Relaxed structures from a DFT study of the etch step (*N)3Si(NH2) + HCl(g) → (*N)3SiCl + NH3(g) (HCl replacing NH2) on amorphous Si3N4 with 4.3 NH2 and 4.3 NH per nm²

They can include metastable forms, forms that only their symmetry keeps from distorting, and reference structures, such as a clean host or a free molecule. Many lattices were held, and may come from another functional. Learned potentials proposed many of the starting structures, and made any amorphous part.

A slab (1 Cl, 29 H, 46 N and 31 Si atoms), relaxed in r2SCAN+rVV10 with the first 39 atoms held:
107
Lattice="10.7284 0 0 0.5929 10.8538 0 0 0 25" pbc="T T F"
H 2.188 4.547 6
H 5.754 2.33 6.18
H 10.494 4.261 6.169
H 3.997 7.335 6.398
H 6.981 8.052 6.418
H 3.483 2.948 6.589
H 6.258 10.457 6.727
H 5.228 4.859 6.786
Si 1.007 4.577 6.898
H 1.956 8.568 7.009
H 10.335 1.802 7.179
N 3.734 6.919 7.282
Si 5.192 1.868 7.478
N 3.711 2.662 7.536
N 8.811 6.255 7.483
H 2.967 10.382 7.474
N 5.474 0.144 7.553
H 8.732 0.884 7.606
H 11.187 8.916 7.608
N 0.959 6.191 7.706
Si 7.428 7.49 7.714
N 8.138 0.096 7.828
Si 4.791 5.75 7.882
Si 2.231 7.385 7.867
N 10.335 8.554 8.019
N 1.193 3.546 8.275
Si 10.277 6.88 8.401
N 3.258 10.443 8.433
Si 10.619 2.415 8.501
N 6.178 6.616 8.522
Si 6.697 0.455 8.707
N 6.376 2.136 8.839
Si 2.889 3.427 8.774
Si 9.291 9.658 8.783
Si 8.696 4.95 8.914
N 7.897 8.588 8.904
N 9.094 3.269 8.985
N 3.942 4.813 9.137
N 2.371 7.853 9.543
Si 2.261 0.793 9.618
N 0.54 1.145 9.571
Si 3.488 9.262 9.632
Si 7.492 3.034 9.842
N 9.806 5.963 9.789
N 7.276 4.746 9.893
N 3.083 2.262 9.996
N 4.979 8.632 10.004
Si 6.637 8.916 10.043
Si 6.423 6.208 10.217
N 7.101 10.531 10.339
N 9.641 10.522 10.316
Si 3.934 5.097 10.819
N 3.416 10.559 10.811
Si 10.518 0.268 10.903
Si 1.961 7.087 11.099
N 7.036 7.591 11.106
N 5.002 6.298 11.22
N 2.3 5.353 11.263
N 7.779 2.472 11.466
Si 10.016 5.764 11.454
Si 8.417 10.328 11.512
Si 3.679 2.452 11.61
N 4.646 3.807 11.63
Si 4.696 7.944 11.629
N 0.955 9.681 11.615
N 10.513 4.121 11.834
N 0.385 7.048 11.783
N 3.022 8.004 12.138
N 4.737 1.262 12.229
N 10.479 1.368 12.274
Si 9.398 2.765 12.296
Si 1.447 4.218 12.255
Si 4.372 10.705 12.265
Si 10.627 8.58 12.436
N 8.954 8.854 12.373
N 8.728 6.032 12.534
Si 6.441 1.775 12.564
N 2.229 2.713 12.555
H 4.892 4.137 12.569
Si 7.895 7.51 12.573
N 5.246 9.279 12.597
Si 2.137 9.374 12.845
N 7.371 0.379 12.885
Si 1.268 1.415 13.219
H 8.567 5.304 13.229
N 2.927 10.85 13.314
H 5.767 9.113 13.458
H 7.906 10.702 13.743
N 6.227 2.765 13.937
N 8.986 3.241 13.903
N 1.533 5.011 13.925
H 1.054 5.912 13.921
N 0.853 8.824 13.883
H 6.669 3.671 14.012
N 6.995 7.643 14.032
H 2.564 5.189 14.195
H 6.261 6.957 14.231
H 5.294 2.847 14.318
H 8.287 2.69 14.393
H 9.816 3.285 14.486
H 1.128 4.399 14.637
Cl 4.424 5.44 14.629
H 0.951 8.215 14.682
N 0.824 1.953 14.81
H 7.546 7.782 14.87
H 0.082 1.405 15.235
H 1.618 1.932 15.446

A slab (1 Cl, 29 H, 46 N and 31 Si atoms), relaxed in r2SCAN+rVV10 with the first 39 atoms held:
107
Lattice="10.7284 0 0 0.5929 10.8538 0 0 0 25" pbc="T T F"
H 2.188 4.547 6
H 5.754 2.33 6.18
H 10.494 4.261 6.169
H 3.997 7.335 6.398
H 6.981 8.052 6.418
H 3.483 2.948 6.589
H 6.258 10.457 6.727
H 5.228 4.859 6.786
Si 1.007 4.577 6.898
H 1.956 8.568 7.009
H 10.335 1.802 7.179
N 3.734 6.919 7.282
Si 5.192 1.868 7.478
N 3.711 2.662 7.536
N 8.811 6.255 7.483
H 2.967 10.382 7.474
N 5.474 0.144 7.553
H 8.732 0.884 7.606
H 11.187 8.916 7.608
N 0.959 6.191 7.706
Si 7.428 7.49 7.714
N 8.138 0.096 7.828
Si 4.791 5.75 7.882
Si 2.231 7.385 7.867
N 10.335 8.554 8.019
N 1.193 3.546 8.275
Si 10.277 6.88 8.401
N 3.258 10.443 8.433
Si 10.619 2.415 8.501
N 6.178 6.616 8.522
Si 6.697 0.455 8.707
N 6.376 2.136 8.839
Si 2.889 3.427 8.774
Si 9.291 9.658 8.783
Si 8.696 4.95 8.914
N 7.897 8.588 8.904
N 9.094 3.269 8.985
N 3.942 4.813 9.137
N 2.371 7.853 9.543
Si 2.262 0.793 9.618
N 0.541 1.141 9.561
Si 3.489 9.26 9.629
Si 7.495 3.031 9.84
N 9.803 5.955 9.784
N 7.274 4.742 9.893
N 3.071 2.264 10.002
N 4.982 8.624 9.991
Si 6.639 8.92 10.039
Si 6.428 6.205 10.218
N 7.101 10.533 10.343
N 9.643 10.529 10.312
Si 3.93 5.094 10.823
N 3.432 10.559 10.805
Si 10.52 0.278 10.896
Si 1.967 7.077 11.1
N 7.031 7.597 11.103
N 5.013 6.285 11.247
N 2.303 5.344 11.286
Si 10.029 5.765 11.449
N 7.785 2.463 11.463
Si 8.426 10.338 11.511
Si 3.659 2.449 11.622
N 4.64 3.79 11.595
Si 4.709 7.949 11.612
N 0.961 9.7 11.616
N 11.107 7.069 11.72
N 10.521 4.128 11.843
N 3.038 7.999 12.131
N 4.737 1.269 12.247
N 10.482 1.368 12.265
Si 9.421 2.772 12.293
Si 1.446 4.244 12.341
Si 4.376 10.703 12.267
Si 10.642 8.576 12.411
N 8.965 8.864 12.365
Si 6.447 1.772 12.55
H 5.106 4.01 12.472
N 8.729 6.039 12.518
N 2.224 2.715 12.59
Si 7.907 7.52 12.559
N 5.259 9.278 12.591
Si 2.143 9.366 12.832
N 7.382 0.387 12.901
Si 1.266 1.404 13.236
H 8.588 5.338 13.24
N 2.936 10.836 13.308
H 5.807 9.123 13.436
H 7.848 10.658 13.719
N 6.189 2.876 13.829
N 9.001 3.208 13.921
N 0.882 8.754 13.871
N 7.024 7.662 14.036
H 6.924 3.468 14.189
H 6.296 6.971 14.191
Cl 1.467 5.14 14.262
H 8.565 2.44 14.425
H 5.391 2.771 14.435
H 9.862 3.41 14.429
H 1.076 7.932 14.435
N 0.757 1.831 14.822
H 7.666 7.644 14.838
H 0.123 1.163 15.246
H 1.512 2.018 15.47
H 9.909 6.694 15.524
H 9.997 8.314 15.611
N 9.44 7.514 15.905
H 9.515 7.449 16.914

A slab (1 Cl, 29 H, 46 N and 31 Si atoms), relaxed in r2SCAN+rVV10 with the first 39 atoms held:
107
Lattice="10.7284 0 0 0.5929 10.8538 0 0 0 25" pbc="T T F"
H 2.188 4.547 6
H 5.754 2.33 6.18
H 10.494 4.261 6.169
H 3.997 7.335 6.398
H 6.981 8.052 6.418
H 3.483 2.948 6.589
H 6.258 10.457 6.727
H 5.228 4.859 6.786
Si 1.007 4.577 6.898
H 1.956 8.568 7.009
H 10.335 1.802 7.179
N 3.734 6.919 7.282
Si 5.192 1.868 7.478
N 3.711 2.662 7.536
N 8.811 6.255 7.483
H 2.967 10.382 7.474
N 5.474 0.144 7.553
H 8.732 0.884 7.606
H 11.187 8.916 7.608
N 0.959 6.191 7.706
Si 7.428 7.49 7.714
N 8.138 0.096 7.828
Si 4.791 5.75 7.882
Si 2.231 7.385 7.867
N 10.335 8.554 8.019
N 1.193 3.546 8.275
Si 10.277 6.88 8.401
N 3.258 10.443 8.433
Si 10.619 2.415 8.501
N 6.178 6.616 8.522
Si 6.697 0.455 8.707
N 6.376 2.136 8.839
Si 2.889 3.427 8.774
Si 9.291 9.658 8.783
Si 8.696 4.95 8.914
N 7.897 8.588 8.904
N 9.094 3.269 8.985
N 3.942 4.813 9.137
N 2.371 7.853 9.543
Si 2.26 0.793 9.619
N 0.538 1.142 9.57
Si 3.489 9.264 9.63
Si 7.495 3.03 9.843
N 9.803 5.964 9.788
N 7.275 4.743 9.893
N 3.088 2.255 9.986
N 4.979 8.624 10.003
Si 6.639 8.915 10.043
Si 6.426 6.204 10.219
N 7.099 10.53 10.341
N 9.641 10.518 10.32
Si 3.933 5.098 10.82
N 3.421 10.556 10.811
Si 10.522 0.263 10.907
Si 1.954 7.086 11.097
N 7.044 7.587 11.1
N 5.01 6.292 11.249
N 2.301 5.354 11.269
Si 10.013 5.753 11.449
N 7.786 2.461 11.461
Si 8.415 10.335 11.515
Si 3.672 2.448 11.606
N 4.644 3.797 11.597
Si 4.692 7.949 11.623
N 0.958 9.667 11.605
N 10.502 4.11 11.819
N 11.106 7.045 11.775
N 4.735 1.266 12.235
N 3.022 7.989 12.152
N 10.486 1.35 12.283
Si 9.404 2.747 12.296
Si 1.434 4.215 12.257
Si 4.369 10.71 12.273
Si 10.625 8.576 12.433
N 8.95 8.858 12.383
N 2.214 2.711 12.52
H 5.037 4.029 12.507
N 8.715 6.017 12.523
Si 6.439 1.782 12.568
Si 7.905 7.505 12.562
N 5.25 9.279 12.593
Si 2.133 9.377 12.845
N 7.367 0.383 12.891
Si 1.281 1.426 13.238
H 8.602 5.315 13.251
N 2.924 10.843 13.313
H 5.741 9.113 13.467
H 1.454 6.043 13.816
H 7.91 10.711 13.752
N 6.213 2.85 13.86
N 9.023 3.195 13.925
N 1.466 5.026 13.916
N 0.85 8.822 13.877
N 7.017 7.626 14.04
H 6.837 3.613 14.069
H 6.4 6.863 14.3
H 8.354 2.591 14.394
H 5.337 2.933 14.377
H 9.887 3.12 14.468
H 2.356 4.724 14.485
H 0.673 4.752 14.494
H 0.918 8.25 14.706
N 0.896 2.03 14.805
H 7.558 7.896 14.852
H 1.732 2.368 15.289
H 0.389 1.404 15.421
Cl 3.714 4.035 15.522

A slab (1 Cl, 26 H, 45 N and 31 Si atoms), relaxed in r2SCAN+rVV10 with the first 39 atoms held:
103
Lattice="10.7284 0 0 0.5929 10.8538 0 0 0 25" pbc="T T F"
H 2.188 4.547 6
H 5.754 2.33 6.18
H 10.494 4.261 6.169
H 3.997 7.335 6.398
H 6.981 8.052 6.418
H 3.483 2.948 6.589
H 6.258 10.457 6.727
H 5.228 4.859 6.786
Si 1.007 4.577 6.898
H 1.956 8.568 7.009
H 10.335 1.802 7.179
N 3.734 6.919 7.282
Si 5.192 1.868 7.478
N 3.711 2.662 7.536
N 8.811 6.255 7.483
H 2.967 10.382 7.474
N 5.474 0.144 7.553
H 8.732 0.884 7.606
H 11.187 8.916 7.608
N 0.959 6.191 7.706
Si 7.428 7.49 7.714
N 8.138 0.096 7.828
Si 4.791 5.75 7.882
Si 2.231 7.385 7.867
N 10.335 8.554 8.019
N 1.193 3.546 8.275
Si 10.277 6.88 8.401
N 3.258 10.443 8.433
Si 10.619 2.415 8.501
N 6.178 6.616 8.522
Si 6.697 0.455 8.707
N 6.376 2.136 8.839
Si 2.889 3.427 8.774
Si 9.291 9.658 8.783
Si 8.696 4.95 8.914
N 7.897 8.588 8.904
N 9.094 3.269 8.985
N 3.942 4.813 9.137
N 2.371 7.853 9.543
Si 2.262 0.795 9.617
N 0.542 1.14 9.56
Si 3.486 9.263 9.631
Si 7.497 3.029 9.84
N 9.799 5.959 9.782
N 7.274 4.741 9.893
N 3.08 2.261 9.996
N 4.98 8.626 9.996
Si 6.638 8.921 10.039
Si 6.426 6.203 10.216
N 7.103 10.533 10.344
N 9.647 10.523 10.314
Si 3.931 5.092 10.826
N 3.428 10.562 10.81
Si 10.529 0.27 10.899
Si 1.96 7.077 11.1
N 7.033 7.594 11.101
N 5.013 6.285 11.247
N 2.301 5.344 11.286
Si 10.026 5.761 11.442
N 7.792 2.461 11.461
Si 8.428 10.339 11.51
Si 3.655 2.445 11.622
N 4.634 3.789 11.605
Si 4.701 7.946 11.613
N 0.964 9.688 11.618
N 11.1 7.065 11.724
N 10.511 4.123 11.814
N 3.035 7.991 12.136
N 4.733 1.269 12.255
N 10.492 1.362 12.263
Si 9.435 2.755 12.283
Si 1.437 4.226 12.309
Si 4.369 10.703 12.272
Si 10.639 8.573 12.422
N 8.961 8.864 12.371
H 5.103 4.003 12.484
N 8.721 6.031 12.509
Si 7.916 7.519 12.546
Si 6.451 1.773 12.553
N 2.202 2.701 12.559
N 5.257 9.277 12.589
Si 2.135 9.351 12.848
N 7.387 0.387 12.897
H 8.547 5.333 13.222
Si 1.271 1.385 13.265
N 2.933 10.816 13.323
H 5.773 9.118 13.449
H 7.905 10.688 13.739
N 6.218 2.895 13.824
N 9.07 3.178 13.932
N 0.865 8.76 13.873
N 7.038 7.647 14.037
H 7.046 3.329 14.218
H 9.797 3.765 14.328
Cl 1.404 5.073 14.263
H 6.405 6.89 14.27
H 8.971 2.37 14.54
H 5.482 2.719 14.493
H 0.997 7.996 14.523
H 7.624 7.836 14.842
N 0.858 1.659 14.906
H 0.83 2.61 15.247
H 1.384 1.08 15.546

A slab (1 Cl, 26 H, 45 N and 31 Si atoms), relaxed in r2SCAN+rVV10 with the first 39 atoms held:
103
Lattice="10.7284 0 0 0.5929 10.8538 0 0 0 25" pbc="T T F"
H 2.188 4.547 6
H 5.754 2.33 6.18
H 10.494 4.261 6.169
H 3.997 7.335 6.398
H 6.981 8.052 6.418
H 3.483 2.948 6.589
H 6.258 10.457 6.727
H 5.228 4.859 6.786
Si 1.007 4.577 6.898
H 1.956 8.568 7.009
H 10.335 1.802 7.179
N 3.734 6.919 7.282
Si 5.192 1.868 7.478
N 3.711 2.662 7.536
N 8.811 6.255 7.483
H 2.967 10.382 7.474
N 5.474 0.144 7.553
H 8.732 0.884 7.606
H 11.187 8.916 7.608
N 0.959 6.191 7.706
Si 7.428 7.49 7.714
N 8.138 0.096 7.828
Si 4.791 5.75 7.882
Si 2.231 7.385 7.867
N 10.335 8.554 8.019
N 1.193 3.546 8.275
Si 10.277 6.88 8.401
N 3.258 10.443 8.433
Si 10.619 2.415 8.501
N 6.178 6.616 8.522
Si 6.697 0.455 8.707
N 6.376 2.136 8.839
Si 2.889 3.427 8.774
Si 9.291 9.658 8.783
Si 8.696 4.95 8.914
N 7.897 8.588 8.904
N 9.094 3.269 8.985
N 3.942 4.813 9.137
N 2.371 7.853 9.543
Si 2.262 0.792 9.619
N 0.541 1.145 9.569
Si 3.493 9.258 9.628
Si 7.493 3.034 9.843
N 9.796 5.962 9.784
N 7.272 4.744 9.883
N 3.071 2.266 10.001
N 4.984 8.615 9.998
Si 6.641 8.913 10.043
Si 6.429 6.202 10.217
N 7.099 10.529 10.347
N 9.641 10.526 10.31
Si 3.937 5.091 10.827
N 3.435 10.556 10.802
Si 10.517 0.275 10.899
Si 1.971 7.07 11.101
N 7.056 7.584 11.1
N 5.019 6.285 11.249
N 2.309 5.339 11.286
Si 10.038 5.754 11.437
N 7.772 2.498 11.475
Si 8.42 10.318 11.509
Si 3.661 2.45 11.617
N 4.647 3.792 11.615
Si 4.702 7.942 11.622
N 0.973 9.694 11.603
N 0.385 7.057 11.732
N 10.523 4.121 11.827
N 3.037 7.994 12.135
N 4.741 1.266 12.212
N 10.471 1.357 12.282
Si 9.405 2.762 12.305
Si 1.444 4.239 12.338
Si 4.382 10.704 12.258
Si 10.657 8.576 12.406
N 8.987 8.865 12.358
H 5.094 4.031 12.498
N 8.709 6.006 12.502
Si 7.941 7.524 12.545
Si 6.446 1.76 12.562
N 2.222 2.708 12.584
N 5.251 9.272 12.591
Si 2.148 9.366 12.833
N 7.288 0.309 12.88
Si 1.273 1.399 13.238
N 2.941 10.834 13.304
H 8.932 5.625 13.414
H 5.846 9.159 13.402
H 7.774 0.166 13.753
N 6.146 2.785 13.913
N 0.873 8.786 13.867
N 8.975 2.988 13.961
N 7.122 7.66 14.052
H 8.572 3.892 14.173
Cl 1.466 5.113 14.262
H 5.289 2.576 14.409
H 6.588 6.89 14.431
H 6.927 2.905 14.541
H 1.016 8.021 14.515
H 9.791 2.828 14.558
N 0.782 1.812 14.84
H 7.559 8.201 14.783
H 0.388 1.031 15.355
H 1.508 2.24 15.401

A slab (1 Cl, 26 H, 45 N and 31 Si atoms), relaxed in r2SCAN+rVV10 with the first 39 atoms held:
103
Lattice="10.7284 0 0 0.5929 10.8538 0 0 0 25" pbc="T T F"
H 2.188 4.547 6
H 5.754 2.33 6.18
H 10.494 4.261 6.169
H 3.997 7.335 6.398
H 6.981 8.052 6.418
H 3.483 2.948 6.589
H 6.258 10.457 6.727
H 5.228 4.859 6.786
Si 1.007 4.577 6.898
H 1.956 8.568 7.009
H 10.335 1.802 7.179
N 3.734 6.919 7.282
Si 5.192 1.868 7.478
N 3.711 2.662 7.536
N 8.811 6.255 7.483
H 2.967 10.382 7.474
N 5.474 0.144 7.553
H 8.732 0.884 7.606
H 11.187 8.916 7.608
N 0.959 6.191 7.706
Si 7.428 7.49 7.714
N 8.138 0.096 7.828
Si 4.791 5.75 7.882
Si 2.231 7.385 7.867
N 10.335 8.554 8.019
N 1.193 3.546 8.275
Si 10.277 6.88 8.401
N 3.258 10.443 8.433
Si 10.619 2.415 8.501
N 6.178 6.616 8.522
Si 6.697 0.455 8.707
N 6.376 2.136 8.839
Si 2.889 3.427 8.774
Si 9.291 9.658 8.783
Si 8.696 4.95 8.914
N 7.897 8.588 8.904
N 9.094 3.269 8.985
N 3.942 4.813 9.137
N 2.371 7.853 9.543
Si 2.261 0.793 9.617
N 0.54 1.14 9.561
Si 3.488 9.261 9.629
Si 7.496 3.03 9.839
N 9.804 5.954 9.784
N 7.273 4.741 9.89
N 3.071 2.264 10.001
N 4.982 8.624 9.996
Si 6.64 8.918 10.04
Si 6.427 6.203 10.217
N 7.1 10.533 10.343
N 9.643 10.526 10.314
Si 3.927 5.097 10.823
N 3.432 10.56 10.804
Si 10.522 0.274 10.897
Si 1.961 7.079 11.103
N 7.04 7.591 11.099
N 5.014 6.287 11.249
N 2.3 5.347 11.284
Si 10.032 5.761 11.448
N 7.786 2.463 11.461
Si 8.423 10.341 11.511
Si 3.658 2.45 11.62
N 4.637 3.792 11.595
Si 4.699 7.948 11.614
N 0.964 9.694 11.612
N 11.101 7.072 11.726
N 10.524 4.126 11.844
N 3.034 7.999 12.137
N 4.737 1.27 12.244
N 10.483 1.364 12.266
Si 9.424 2.77 12.293
Si 1.45 4.245 12.346
Si 4.374 10.704 12.263
Si 10.639 8.581 12.419
N 8.959 8.869 12.374
Si 6.446 1.777 12.546
H 5.101 4.012 12.474
N 8.72 6.024 12.507
Si 7.92 7.514 12.545
N 2.224 2.712 12.587
N 5.264 9.279 12.585
Si 2.138 9.366 12.842
N 7.383 0.393 12.899
Si 1.268 1.403 13.238
H 8.618 5.346 13.256
N 2.939 10.834 13.308
H 5.761 9.115 13.456
H 7.854 10.673 13.723
N 6.189 2.882 13.825
N 9.003 3.207 13.921
N 0.863 8.786 13.874
N 7.04 7.642 14.038
H 6.935 3.457 14.191
Cl 1.482 5.134 14.257
H 6.416 6.875 14.265
H 8.584 2.432 14.429
H 5.4 2.765 14.442
H 9.862 3.422 14.425
H 0.999 8.022 14.524
N 0.763 1.829 14.824
H 7.63 7.822 14.842
H 0.161 1.142 15.263
H 1.518 2.053 15.461
